Relaxed structures from a DFT study of interstitial F in amorphous In-Zn oxide (In:Zn = 2:1)

They can include metastable forms and reference structures, such as a clean host or a free molecule. Learned potentials proposed many of the starting structures, and made any amorphous part.

A periodic cell (FIn48O96Zn24, charge -1), relaxed in r2SCAN:
169
Lattice="13.0123 0 0 0 13.0123 0 0 0 13.0123" pbc="T T T"
O 3.718 1.389 0.574
O 10.787 6.524 0.588
In 2.936 12.359 0.616
In 4.211 9.373 0.843
In 9.175 2.781 0.902
O 2.731 7.934 0.935
O 7.752 11.095 0.917
Zn 5.817 4.932 0.955
O 0.943 5.584 1.045
Zn 7.321 0.105 1.188
O 7.16 6.364 1.177
Zn 9.685 10.978 1.196
Zn 1.226 9.311 1.392
O 0.181 12.117 1.406
O 0.902 2.289 1.478
In 12.122 1.006 1.578
In 7.46 8.879 1.568
O 11.152 2.904 1.668
O 4.004 5.531 1.654
O 2.758 10.578 1.803
In 12.945 4.071 2.173
O 5.624 12.599 2.247
O 10.414 12.661 2.164
O 8.125 1.422 2.345
O 5.594 3.138 2.27
In 11.205 7.475 2.35
O 10.824 9.779 2.266
O 8.564 4.119 2.397
O 0.368 7.962 2.532
O 5.453 9.116 2.548
In 4.585 1.308 2.566
In 2.201 6.714 2.616
O 2.759 0.158 2.709
O 9.002 7.817 2.689
In 12.021 11.426 2.982
O 11.654 5.414 3.221
In 7.959 6.05 3.193
Zn 5.953 11.018 3.195
Zn 7.257 2.887 3.325
Zn 10.318 3.927 3.398
In 4.381 4.4 3.467
Zn 9.366 0.597 3.614
O 7.717 10.233 3.595
O 12.601 0.556 3.74
In 1.536 1.481 3.832
In 2.688 11.423 3.826
O 0.46 3.251 4.031
O 6.167 5.33 4.039
O 0.798 10.554 3.956
O 2.597 5.29 4.084
In 9.672 9.407 4.085
O 3.679 2.417 4.196
O 2.671 7.981 4.324
Zn 4.552 8.698 4.254
O 11.248 8.019 4.45
O 10.164 2.265 4.556
In 0.454 8.411 4.596
O 4.441 10.668 4.648
O 9.282 5.282 4.708
O 11.197 10.985 4.852
F 7.639 7.394 4.954
O 8.553 12.59 5.135
O 7.025 2.569 5.205
Zn 0.957 4.584 5.217
Zn 11.852 1.59 5.332
Zn 7.477 10.808 5.42
O 1.831 12.936 5.381
In 11.094 6.173 5.48
O 0.204 6.5 5.627
O 5.033 7.572 5.84
In 0.09 11.551 5.768
O 5.446 0.176 5.867
In 3.244 6.409 5.871
In 4.921 2.335 5.965
In 9.05 3.601 5.983
In 6.483 5.907 6.042
O 9.071 9.818 6.052
O 4.658 4.609 6.328
O 0.492 9.435 6.379
In 7.424 0.773 6.498
O 11.011 4.344 6.483
Zn 4.827 11.519 6.469
In 10.009 11.757 6.508
O 0.222 2.266 6.653
O 11.733 12.974 6.729
O 1.948 4.97 6.776
O 6.565 10.484 7.1
O 7.71 4.744 7.278
In 1.573 0.768 7.392
O 8.834 2.142 7.397
O 10.809 7.404 7.416
O 3.267 2.041 7.522
Zn 0.876 6.523 7.528
Zn 12.02 8.962 7.533
O 2.639 7.561 7.611
In 9.099 8.57 7.649
In 5.525 8.694 7.575
O 7.345 7.439 7.651
O 4.008 10.278 7.74
O 1.045 11.611 7.686
O 5.986 1.956 7.769
Zn 3.257 4.008 7.752
In 12.157 3.497 7.905
In 1.99 9.632 7.875
O 8.548 12.526 7.928
O 11.006 10.505 7.985
Zn 7.274 3.153 8.478
O 0.008 5.211 8.742
O 0.233 8.075 8.821
In 12.172 12.031 8.776
In 4.57 1.087 9.029
Zn 9.491 1.287 8.953
In 7.811 5.968 9.107
In 7.452 11.145 9.066
O 0.438 0.754 9.224
O 5.143 7.523 9.207
O 3.122 12.595 9.272
O 3.082 4.965 9.435
O 9.803 5.6 9.522
In 11.556 6.686 9.484
O 8.695 9.434 9.472
O 11.017 2.886 9.562
O 5.846 12.515 9.612
In 3.175 7.159 9.696
O 6.529 4.455 9.825
O 10.729 0.15 9.918
O 2.575 9.347 9.958
In 4.144 10.91 9.973
O 7.994 2.063 10.074
O 5.984 9.957 10.335
Zn 1.606 12.626 10.372
In 1.145 4.765 10.549
O 0.171 11.154 10.451
In 12.211 1.605 10.689
O 4.358 2.257 10.692
Zn 7.103 0.582 10.844
Zn 10.44 4.301 10.818
In 4.636 4.362 10.834
O 11.449 8.294 10.832
In 0.542 8.911 10.81
O 7.741 6.826 11.028
O 8.131 11.766 11.028
In 6.03 7.918 11.103
O 0.695 2.857 11.221
O 12.13 5.31 11.206
O 1.6 6.84 11.167
Zn 7.568 3.54 11.316
In 9.75 9.377 11.278
O 4.48 6.485 11.558
In 9.808 12.82 11.796
O 2.788 4.2 12.084
O 1.6 0.105 12.221
In 6.412 11.094 12.22
O 9.119 4.283 12.283
Zn 5.202 1.861 12.429
O 4.147 11.046 12.354
O 10.613 10.981 12.398
O 6.188 0.202 12.521
O 11.732 0.608 12.468
O 5.975 3.695 12.478
In 12.725 11.583 12.485
O 8.686 1.231 12.691
In 2.028 2.292 12.697
O 0.503 9.657 12.725
In 8.813 6.43 12.822
In 2.869 6.111 12.881
Zn 12.452 6.066 12.882
O 8.812 8.576 12.921
O 6.023 9.021 12.909

A periodic cell (FIn48O96Zn24, charge -1), relaxed in HSE06:
169
Lattice="13.0123 0 0 0 13.0123 0 0 0 13.0123" pbc="T T T"
O 3.706 1.39 0.565
O 10.779 6.556 0.595
In 2.971 12.358 0.595
In 9.176 2.78 0.909
O 2.746 7.923 0.938
In 4.214 9.372 0.851
O 7.736 11.074 0.926
Zn 5.814 4.929 0.952
O 0.942 5.581 1.056
Zn 7.316 0.118 1.175
O 7.173 6.355 1.183
Zn 9.682 10.991 1.199
O 0.871 2.286 1.447
Zn 1.229 9.296 1.37
O 0.127 12.103 1.405
In 12.104 0.996 1.559
In 7.456 8.868 1.554
O 11.148 2.894 1.662
O 3.996 5.523 1.653
O 2.756 10.587 1.784
In 12.939 4.059 2.164
O 10.405 12.662 2.173
O 8.123 1.428 2.344
O 5.583 3.136 2.272
O 10.806 9.783 2.287
O 5.618 12.622 2.252
O 8.563 4.119 2.394
In 11.195 7.471 2.365
O 0.369 7.962 2.54
O 5.457 9.124 2.543
In 4.571 1.316 2.554
In 2.2 6.712 2.611
O 2.751 0.164 2.699
O 8.976 7.821 2.702
In 12.001 11.436 2.996
O 11.66 5.404 3.205
In 7.959 6.041 3.2
Zn 5.964 11.026 3.177
Zn 7.251 2.887 3.323
Zn 10.315 3.93 3.398
In 4.385 4.397 3.466
Zn 9.358 0.61 3.619
O 7.712 10.241 3.625
O 12.584 0.579 3.714
In 1.516 1.467 3.809
In 2.67 11.427 3.798
O 0.52 3.263 4
O 6.169 5.323 4.038
O 0.794 10.563 3.964
O 2.626 5.311 4.083
In 9.662 9.408 4.087
O 3.705 2.411 4.196
O 2.664 7.975 4.32
Zn 4.538 8.712 4.256
O 11.238 8.013 4.444
O 10.158 2.281 4.573
In 0.454 8.408 4.594
O 4.411 10.682 4.63
O 9.29 5.276 4.701
O 11.209 10.985 4.862
F 7.641 7.357 4.994
O 7.023 2.564 5.209
Zn 0.97 4.606 5.195
O 8.575 12.602 5.159
Zn 11.839 1.571 5.334
Zn 7.507 10.824 5.449
O 1.794 12.958 5.368
In 11.079 6.184 5.491
O 0.184 6.502 5.623
O 5.031 7.565 5.849
In 0.096 11.53 5.779
O 5.476 0.163 5.889
In 3.245 6.413 5.873
In 4.929 2.312 5.958
In 9.042 3.609 5.989
In 6.462 5.881 6.043
O 9.098 9.813 6.062
O 4.655 4.603 6.325
O 0.508 9.422 6.379
In 7.434 0.779 6.51
O 10.977 4.379 6.512
Zn 4.842 11.496 6.457
In 10.027 11.759 6.517
O 0.177 2.298 6.667
O 11.756 12.968 6.718
O 1.954 4.981 6.765
O 6.578 10.455 7.117
O 7.703 4.754 7.276
In 1.525 0.801 7.356
O 8.821 2.154 7.402
O 10.793 7.419 7.424
O 3.249 2.014 7.517
Zn 0.873 6.519 7.524
Zn 12.02 8.962 7.534
O 2.632 7.557 7.615
In 5.531 8.681 7.576
Zn 3.251 3.998 7.74
O 7.34 7.438 7.696
In 9.079 8.566 7.651
O 4.016 10.26 7.736
O 1.068 11.616 7.676
O 5.964 1.959 7.766
In 12.127 3.532 7.913
In 2.005 9.632 7.868
O 8.556 12.519 7.921
O 11.047 10.532 7.971
Zn 7.25 3.151 8.482
O 0.009 5.213 8.754
O 0.222 8.069 8.829
In 12.193 12.037 8.775
In 4.561 1.064 9.016
Zn 9.486 1.305 8.961
In 7.829 5.958 9.117
In 7.47 11.146 9.07
O 0.453 0.743 9.215
O 5.111 7.579 9.233
O 3.161 12.559 9.342
O 3.083 4.958 9.435
O 9.815 5.62 9.541
In 11.566 6.693 9.495
O 8.739 9.462 9.467
O 11.035 2.893 9.576
O 5.867 12.511 9.572
In 3.164 7.15 9.694
O 6.533 4.468 9.825
O 10.742 0.161 9.905
O 2.565 9.349 9.945
In 4.17 10.876 9.962
O 7.99 2.066 10.085
O 6.003 9.964 10.361
Zn 1.609 12.613 10.377
O 0.161 11.158 10.457
In 1.151 4.763 10.554
In 12.228 1.599 10.673
O 4.399 2.26 10.656
Zn 7.092 0.566 10.817
Zn 10.456 4.316 10.833
In 4.634 4.357 10.829
O 11.457 8.298 10.834
In 0.544 8.922 10.797
O 7.731 6.823 11.031
O 8.133 11.777 11.03
In 6.024 7.908 11.113
O 0.713 2.846 11.193
O 12.15 5.317 11.217
O 1.616 6.833 11.164
Zn 7.562 3.546 11.32
In 9.762 9.369 11.286
O 4.481 6.467 11.556
In 9.816 12.827 11.772
O 2.781 4.19 12.085
O 1.609 0.093 12.235
In 6.423 11.091 12.227
O 9.119 4.286 12.291
O 11.743 0.602 12.443
Zn 5.187 1.858 12.413
O 4.173 11.035 12.377
O 10.6 10.989 12.392
O 6.191 0.202 12.508
O 5.963 3.696 12.47
In 12.716 11.573 12.486
O 8.721 1.218 12.711
In 2.008 2.285 12.697
O 0.499 9.652 12.707
In 8.806 6.43 12.824
In 2.877 6.099 12.879
Zn 12.445 6.087 12.893
O 8.804 8.569 12.907
O 6.014 9.005 12.912
